Relaxed point defects in Na3AlTe3 (C2/c)

Each is one defect in a periodic cell, named by the atoms that it adds and removes. Nearby atoms may have rearranged, and its site needn't be the most stable one. Unless it was free, the lattice is the bulk crystal's, which may come from another functional.

Sb in place of one Te atom (Al8Na24SbTe23, charge +1), relaxed in r2SCAN+rVV10:
56
Lattice="-4.6781 7.4609 -7.1513 4.6781 7.4609 7.1513 12.0838 7.4609 -7.3945" pbc="T T T"
Na 7.444 16.155 -10.462
Al 8.186 11.139 -10.253
Te 6.759 13.25 -9.802
Te 10.63 11.19 -9.19
Na 4.668 10.948 -8.973
Te 2.324 8.912 -8.598
Te 10.783 16.034 -8.537
Te 2.533 13.221 -8.375
Al 1.086 11.111 -7.961
Na 9.1 13.574 -7.897
Al 9.412 18.02 -7.776
Na 10.304 8.571 -7.533
Na 5.356 13.873 -7.103
Na 6.779 8.708 -6.429
Te 5.275 6.153 -5.858
Na 2.875 8.654 -5.555
Te 5.262 11.235 -5.504
Na 11.286 11.496 -5.488
Te 0.36 10.922 -5.405
Na 11.013 16.018 -5.404
Te 8.803 18.388 -5.269
Te 0.294 5.952 -5.016
Te 8.945 13.539 -4.873
Te 9.174 9.303 -4.619
Na 7.131 15.954 -4.457
Al 7.63 11.37 -4.264
Na -1.114 8.525 -4.214
Na 8.51 6.344 -4.025
Na 13.195 14.269 -3.601
Na 3.439 16.026 -3.624
Al 4.362 11.25 -2.988
Na 4.774 6.378 -2.884
Te 3.211 8.957 -2.501
Te 2.745 13.24 -2.442
Te 11.673 16.417 -2.308
Te 3.383 3.732 -2.002
Na 0.947 6.06 -1.972
Sb 12.148 11.699 -2.019
Na 0.803 10.839 -1.793
Te 6.73 11.542 -1.778
Na 9.295 14.064 -1.778
Te 14.828 12.947 -1.5
Na 5.228 14.043 -0.845
Na 6.737 8.721 -0.604
Na 2.963 8.514 0.451
Al 11.206 11.463 0.544
Al 2.661 3.612 0.561
Na 2.106 13.675 0.593
Te 9.652 9.369 0.704
Te 1.538 5.916 1.045
Te 1.134 1.596 1.157
Na 7.473 11.582 1.512
Te 1.378 10.904 1.699
Te 5.359 9.125 2.187
Al 3.839 11.134 2.767
Na 4.723 6.229 2.994
